Relaxed structures from a DFT study of S on Os's site at the I2 stacking fault on (0001) in Os (P63/mmc)

They can include metastable forms and reference structures, such as a clean host or a free molecule. Learned potentials proposed many of the starting structures, and made any amorphous part.

A guest at one site (Os143S), relaxed in r2SCAN:
144
Lattice="8.2144 -4.7426 0 0 9.4852 0 -1.3691 -0.7904 25.9871" pbc="T T T"
Os 6.837 -3.942 2.11
Os 2.728 -1.587 2.107
Os 5.473 -1.579 2.109
Os 1.365 0.793 2.115
Os 4.108 0.801 2.108
Os 6.841 0.793 2.111
Os -0.014 3.163 2.107
Os 2.743 3.164 2.108
Os 5.471 3.163 2.108
Os 1.365 5.536 2.109
Os 4.103 5.535 2.111
Os 0 7.899 2.11
Os 4.109 -2.363 4.271
Os 6.836 -2.367 4.289
Os -0.052 -0.025 4.258
Os 2.783 -0.026 4.256
Os 5.471 -0.006 4.271
Os 1.365 2.43 4.256
Os 4.109 2.377 4.288
Os 6.834 2.379 4.272
Os 0.003 4.747 4.271
Os 2.726 4.748 4.271
Os 5.474 4.736 4.272
Os 1.364 7.111 4.289
S 1.373 0.798 5.883
Os 6.842 0.793 6.449
Os 4.103 5.536 6.449
Os 6.8 -3.948 6.463
Os 2.753 -1.617 6.465
Os 5.467 -1.576 6.457
Os 4.144 0.796 6.462
Os -0.028 3.2 6.465
Os 2.757 3.198 6.462
Os 5.477 3.167 6.458
Os 1.365 5.53 6.457
Os -0.023 7.87 6.463
Os 4.112 -2.374 8.602
Os 6.859 -2.379 8.585
Os 0.008 0.009 8.624
Os 2.72 0.011 8.623
Os 5.48 -0.002 8.602
Os 1.366 2.358 8.623
Os 4.087 2.364 8.584
Os 6.834 2.369 8.603
Os 5.465 4.741 8.603
Os -0.004 4.755 8.602
Os 2.735 4.754 8.602
Os 1.365 7.137 8.585
Os 1.358 0.789 10.743
Os 6.834 -3.975 10.761
Os 2.751 -1.57 10.761
Os 5.454 -1.573 10.752
Os 4.103 0.765 10.76
Os 6.835 0.789 10.76
Os 0.012 3.175 10.761
Os 2.71 3.178 10.76
Os 5.483 3.17 10.755
Os 1.361 5.517 10.752
Os 4.097 5.532 10.76
Os -0.03 7.913 10.761
Os 5.49 -3.152 13.007
Os 1.367 -0.809 13.015
Os 4.102 -0.785 13.004
Os 6.848 -0.799 13.008
Os -0.022 1.595 13.015
Os 2.759 1.597 13.016
Os 5.46 1.588 13.007
Os 4.101 3.942 13.007
Os 1.367 3.952 13.004
Os 6.846 3.957 13.004
Os 0.011 6.337 13.007
Os 2.727 6.337 13.008
Os 4.101 -2.371 15.169
Os 6.839 -2.37 15.17
Os -0.004 0.003 15.168
Os 2.731 0.002 15.167
Os 5.472 0.001 15.17
Os 1.363 2.371 15.167
Os 4.102 2.373 15.169
Os 6.839 2.372 15.17
Os -0.007 4.745 15.169
Os 2.733 4.745 15.17
Os 5.469 4.744 15.17
Os 1.363 7.115 15.17
Os 5.47 -3.161 17.308
Os 1.364 -0.788 17.31
Os 4.102 -0.788 17.304
Os 6.84 -0.788 17.308
Os -0.005 1.583 17.31
Os 2.732 1.582 17.308
Os 5.472 1.581 17.307
Os 1.364 3.954 17.304
Os 4.101 3.955 17.307
Os 6.841 3.954 17.305
Os -0.007 6.325 17.308
Os 2.734 6.325 17.308
Os 4.104 -2.368 19.475
Os 6.841 -2.369 19.473
Os -0.005 0.002 19.47
Os 2.734 0.002 19.474
Os 5.471 0.002 19.475
Os 1.365 2.374 19.474
Os 4.104 2.374 19.472
Os 6.841 2.375 19.474
Os -0.003 4.745 19.475
Os 2.733 4.745 19.475
Os 5.473 4.744 19.474
Os 1.365 7.116 19.473
Os 5.472 -3.159 21.631
Os 1.364 -0.787 21.635
Os 4.103 -0.788 21.631
Os 6.841 -0.788 21.632
Os -0.004 1.582 21.635
Os 2.734 1.583 21.631
Os 5.473 1.584 21.632
Os 1.365 3.955 21.631
Os 4.104 3.955 21.632
Os 6.843 3.956 21.633
Os -0.004 6.326 21.631
Os 2.734 6.326 21.632
Os 4.103 -2.368 23.785
Os 6.841 -2.368 23.785
Os -0.005 0.002 23.787
Os 2.735 0.002 23.786
Os 5.472 0.002 23.789
Os 1.365 2.374 23.785
Os 4.104 2.374 23.784
Os 6.84 2.374 23.786
Os -0.004 4.744 23.785
Os 2.734 4.745 23.789
Os 5.472 4.744 23.786
Os 1.366 7.116 23.785
Os 5.471 -3.16 25.938
Os 1.367 -0.788 25.943
Os 4.103 -0.788 25.947
Os 6.842 -0.787 25.947
Os -0.004 1.585 25.943
Os 2.735 1.584 25.938
Os 5.472 1.584 25.947
Os 1.364 3.954 25.947
Os 4.104 3.954 25.947
Os 6.84 3.954 25.943
Os -0.005 6.325 25.938
Os 2.735 6.326 25.947

A guest at one site (Os143S), relaxed in r2SCAN:
144
Lattice="8.2144 -4.7426 0 0 9.4852 0 -1.3691 -0.7904 25.9871" pbc="T T T"
S 1.697 0.98 1.72
Os 6.819 -3.956 2.132
Os 2.749 -1.639 2.129
Os 5.464 -1.58 2.123
Os 4.137 0.786 2.123
Os 6.866 0.8 2.118
Os -0.045 3.201 2.129
Os 2.749 3.19 2.123
Os 5.475 3.161 2.122
Os 1.364 5.523 2.123
Os 4.125 5.546 2.118
Os -0.017 7.884 2.132
Os 4.108 -2.373 4.292
Os 6.854 -2.386 4.272
Os -0.006 -0.003 4.317
Os 2.729 -0.013 4.325
Os 5.478 -0.001 4.288
Os 1.354 2.37 4.325
Os 4.08 2.356 4.276
Os 6.833 2.373 4.29
Os -0.001 4.744 4.292
Os 2.738 4.745 4.288
Os 5.471 4.732 4.29
Os 1.361 7.129 4.272
Os 5.476 -1.585 6.448
Os 1.364 0.788 6.437
Os 1.366 5.535 6.448
Os 6.841 -3.954 6.458
Os 2.736 -1.583 6.455
Os 4.106 0.789 6.456
Os 6.845 0.79 6.453
Os -0.003 3.161 6.455
Os 2.736 3.162 6.456
Os 5.47 3.159 6.452
Os 4.106 5.533 6.453
Os -0.004 7.902 6.458
Os 4.107 -2.373 8.592
Os 6.845 -2.372 8.586
Os -0.002 -0.001 8.593
Os 2.738 -0.001 8.594
Os 5.475 -0.001 8.592
Os 1.368 2.372 8.594
Os 4.104 2.37 8.585
Os 6.844 2.371 8.592
Os -0.001 4.744 8.592
Os 2.737 4.742 8.592
Os 5.475 4.742 8.592
Os 1.369 7.114 8.586
Os 1.363 0.787 10.74
Os 6.84 0.788 10.748
Os 4.102 5.53 10.748
Os 6.841 -3.963 10.758
Os 2.742 -1.579 10.758
Os 5.467 -1.579 10.752
Os 4.104 0.781 10.758
Os 0.003 3.165 10.758
Os 2.728 3.164 10.758
Os 5.478 3.163 10.754
Os 1.366 5.525 10.752
Os -0.011 7.906 10.758
Os 5.488 -3.157 13.006
Os 1.377 -0.797 13.008
Os 4.11 -0.788 12.999
Os 6.853 -0.795 13.003
Os -0.001 1.591 13.008
Os 2.749 1.587 13.007
Os 5.474 1.588 13.003
Os 4.112 3.947 13.003
Os 1.373 3.954 12.999
Os 6.848 3.954 12.999
Os 0.01 6.331 13.006
Os 2.738 6.333 13.003
Os 4.109 -2.371 15.164
Os 6.847 -2.37 15.164
Os 0.002 0.001 15.165
Os 2.739 0.002 15.164
Os 5.478 0 15.164
Os 1.371 2.372 15.164
Os 4.109 2.372 15.164
Os 6.847 2.371 15.164
Os 0.001 4.744 15.164
Os 2.739 4.744 15.164
Os 5.477 4.744 15.164
Os 1.37 7.115 15.164
Os 5.479 -3.161 17.304
Os 1.371 -0.787 17.303
Os 4.111 -0.788 17.301
Os 6.848 -0.788 17.302
Os 0.004 1.581 17.303
Os 2.74 1.582 17.303
Os 5.481 1.582 17.303
Os 1.373 3.954 17.301
Os 4.11 3.956 17.303
Os 6.85 3.955 17.298
Os 0.002 6.326 17.304
Os 2.742 6.325 17.302
Os 4.113 -2.368 19.468
Os 6.85 -2.369 19.464
Os 0.006 0.004 19.478
Os 2.743 0.003 19.469
Os 5.482 0.004 19.473
Os 1.374 2.374 19.469
Os 4.113 2.375 19.467
Os 6.851 2.376 19.468
Os 0.006 4.746 19.468
Os 2.744 4.745 19.473
Os 5.483 4.745 19.468
Os 1.373 7.117 19.464
Os 5.481 -3.16 21.63
Os 1.376 -0.788 21.629
Os 4.115 -0.788 21.626
Os 6.852 -0.785 21.627
Os 0.006 1.586 21.629
Os 2.746 1.586 21.628
Os 5.484 1.587 21.631
Os 1.375 3.958 21.626
Os 4.116 3.956 21.631
Os 6.851 3.956 21.627
Os 0.003 6.327 21.63
Os 2.746 6.327 21.627
Os 4.114 -2.37 23.783
Os 6.837 -2.365 23.768
Os 0.005 0.003 23.792
Os 2.751 0.01 23.771
Os 5.487 0.005 23.782
Os 1.384 2.378 23.771
Os 4.113 2.375 23.78
Os 6.857 2.375 23.787
Os 0.004 4.748 23.783
Os 2.748 4.749 23.782
Os 5.485 4.751 23.787
Os 1.371 7.104 23.768
Os 2.746 -3.153 25.936
Os 1.417 -0.814 25.917
Os 4.122 -0.79 25.938
Os 0.004 1.634 25.917
Os 2.746 1.585 25.945
Os 5.478 1.592 25.945
Os 4.118 3.949 25.945
Os 6.834 3.946 25.933
Os -1.358 3.954 25.936
Os 1.376 3.965 25.938
Os 5.482 -3.168 25.962
Os -0.003 6.332 25.962

A guest at one site (Os143S), relaxed in r2SCAN:
144
Lattice="8.2144 -4.7426 0 0 9.4852 0 -1.3691 -0.7904 25.9871" pbc="T T T"
Os 2.712 -1.567 2.118
Os 5.465 -1.583 2.13
Os 4.109 0.793 2.128
Os 6.845 0.788 2.132
Os -0.007 3.146 2.112
Os 2.74 3.162 2.132
Os 5.486 3.175 2.111
Os 1.368 5.529 2.127
Os 4.103 5.543 2.131
Os 6.84 -3.95 2.154
Os 1.359 0.804 2.162
Os -0.017 7.905 2.161
Os 4.102 -2.369 4.282
Os 6.841 -2.369 4.29
Os -0.006 0.003 4.266
Os 2.737 0.003 4.288
Os 5.475 0.001 4.284
Os 1.369 2.373 4.286
Os 4.106 2.375 4.282
Os 6.843 2.37 4.286
Os -0.004 4.741 4.28
Os 2.736 4.743 4.284
Os 5.471 4.745 4.289
Os 1.366 7.114 4.289
Os 2.736 -1.579 6.442
Os 0 3.163 6.443
Os 5.477 3.163 6.443
Os 6.844 -3.951 6.453
Os 5.475 -1.579 6.452
Os 1.369 0.792 6.454
Os 4.107 0.792 6.453
Os 6.844 0.791 6.454
Os 2.738 3.164 6.452
Os 1.368 5.533 6.452
Os 4.107 5.534 6.453
Os -0.001 7.904 6.453
Os 4.107 -2.37 8.591
Os 6.847 -2.37 8.595
Os 0.001 0.001 8.581
Os 2.738 0 8.593
Os 5.477 0.001 8.589
Os 1.37 2.372 8.594
Os 4.109 2.373 8.591
Os 6.846 2.373 8.594
Os 0.001 4.742 8.591
Os 2.739 4.744 8.589
Os 5.478 4.743 8.595
Os 1.37 7.115 8.595
Os 2.733 -1.584 10.747
Os 5.474 -1.585 10.749
Os 4.104 0.79 10.749
Os -0.004 3.157 10.746
Os 2.737 3.157 10.749
Os 5.472 3.157 10.747
Os 1.365 5.532 10.749
Os 6.839 -3.951 10.752
Os 1.369 0.79 10.756
Os 6.844 0.791 10.751
Os 4.106 5.533 10.751
Os -0.002 7.896 10.753
Os 5.48 -3.162 13.002
Os 1.374 -0.786 13.002
Os 4.115 -0.786 13.006
Os 6.849 -0.786 13.004
Os 0.008 1.578 13
Os 2.74 1.579 13
Os 5.484 1.577 13.002
Os 1.378 3.956 13.006
Os 4.111 3.956 13.003
Os 6.852 3.957 13.009
Os 0.004 6.322 13.001
Os 2.746 6.32 13.003
Os 4.109 -2.373 15.164
Os 6.847 -2.373 15.163
Os 0.002 -0.003 15.162
Os 2.74 -0.003 15.162
Os 5.479 -0.002 15.161
Os 1.371 2.369 15.162
Os 4.111 2.37 15.163
Os 6.848 2.37 15.162
Os 0.003 4.74 15.163
Os 2.74 4.74 15.162
Os 5.479 4.74 15.16
Os 1.371 7.112 15.163
Os 5.479 -3.165 17.299
Os 1.372 -0.793 17.3
Os 4.11 -0.793 17.303
Os 6.848 -0.794 17.3
Os 0.002 1.578 17.297
Os 2.743 1.579 17.298
Os 5.479 1.579 17.297
Os 1.373 3.95 17.303
Os 6.85 3.949 17.309
Os 4.111 3.95 17.3
Os 0.004 6.321 17.3
Os 2.74 6.321 17.301
Os 4.114 -2.376 19.472
Os 6.848 -2.375 19.471
Os 0.006 0 19.47
Os 2.743 -0.001 19.467
Os 5.481 -0.003 19.467
Os 1.376 2.369 19.467
Os 4.112 2.372 19.471
Os 6.849 2.367 19.47
Os 0.004 4.739 19.468
Os 2.747 4.74 19.471
Os 5.48 4.741 19.467
Os 1.375 7.111 19.468
Os 5.487 -3.163 21.631
Os 1.381 -0.798 21.618
Os 4.117 -0.794 21.625
Os 6.849 -0.795 21.629
Os 0.002 1.591 21.615
Os 2.744 1.581 21.628
Os 5.469 1.574 21.615
Os 1.378 3.946 21.625
Os 4.113 3.946 21.631
Os 6.849 3.95 21.639
Os 0.013 6.318 21.617
Os 2.743 6.322 21.627
Os 4.108 -2.38 23.784
Os 6.841 -2.38 23.801
Os 0.042 0.022 23.762
Os 2.753 0 23.778
Os 5.485 -0.002 23.775
Os 6.847 2.324 23.761
Os 1.375 2.364 23.775
Os 4.113 2.379 23.8
Os 0.008 4.73 23.778
Os 2.746 4.746 23.783
Os 5.464 4.749 23.768
Os 1.375 7.11 23.783
S -1.014 8.482 25.579
Os 4.131 -0.801 25.95
Os 5.459 -3.143 25.962
Os 1.4 -0.786 25.954
Os 6.84 -0.781 25.954
Os 5.429 1.539 25.958
Os 0.012 1.641 25.958
Os 2.727 1.581 25.954
Os 1.391 3.935 25.95
Os 4.082 3.958 25.961
Os 0.013 6.293 25.955
Os 2.736 6.324 25.954
